Relaxed point defects in BaTa2V2O11 (R-3m)

Each is one defect in a periodic cell, named by the atoms that it adds and removes. Nearby atoms may have rearranged, and its site needn't be the most stable one. Unless it was free, the lattice is the bulk crystal's, which may come from another functional.

One O vacancy (Ba4O43Ta8V8), relaxed in r2SCAN:
63
Lattice="11.1049 0 0 -16.6573 9.6171 0 5.5524 -3.2057 9.4275" pbc="T T T"
Ba -8.492 4.903 0.01
Ba -2.613 4.903 0.01
Ba -11.105 9.428 0.01
O 0 3.287 0.199
O -13.811 7.974 0.199
O -8.399 7.974 0.199
V 0 3.216 1.845
V -13.872 8.009 1.845
V -8.338 8.009 1.845
V -5.552 3.206 2.238
O 1.341 -0.774 2.323
O 9.764 -0.774 2.323
O 0 1.548 2.323
O 5.552 1.478 2.28
O -7.049 4.07 2.28
O -4.056 4.07 2.28
O 4.207 -0.799 2.375
O 6.898 -0.799 2.375
O -1.412 4.043 2.375
O 1.412 4.043 2.375
O -8.348 6.373 2.375
O -2.757 6.373 2.375
Ta 0 0 3.65
Ta 5.552 0.024 3.703
Ta -8.308 4.796 3.703
Ta -2.797 4.796 3.703
O 5.552 -1.598 4.709
O 11.105 -1.594 4.692
O -1.38 0.797 4.692
O 1.38 0.797 4.692
O 4.154 0.805 4.716
O 6.95 0.805 4.716
O -2.774 3.195 4.716
O 2.774 3.195 4.716
O -9.712 5.607 4.709
O -6.933 5.617 4.716
O -4.172 5.617 4.716
O -1.393 5.607 4.709
Ta -2.748 1.587 5.73
Ta 2.748 1.587 5.73
Ta -11.105 6.411 5.704
Ta -5.552 6.444 5.73
O -4.125 2.381 7.042
O 4.125 2.381 7.042
O -5.552 4.854 7.042
O 2.77 0.056 7.085
O 8.335 0.056 7.085
O -1.433 2.371 7.085
O 1.433 2.371 7.085
O 0 4.856 7.067
O -12.452 7.189 7.067
O -9.758 7.189 7.067
O -6.889 7.19 7.085
O -4.216 7.19 7.085
V -5.552 3.206 7.533
V 2.779 -1.605 7.593
V 8.326 -1.605 7.593
V 0 3.209 7.593
O 2.794 -1.613 9.232
O 8.311 -1.613 9.232
O -5.552 3.206 9.188
O 0 3.226 9.232
Ba -11.105 6.411 9.396
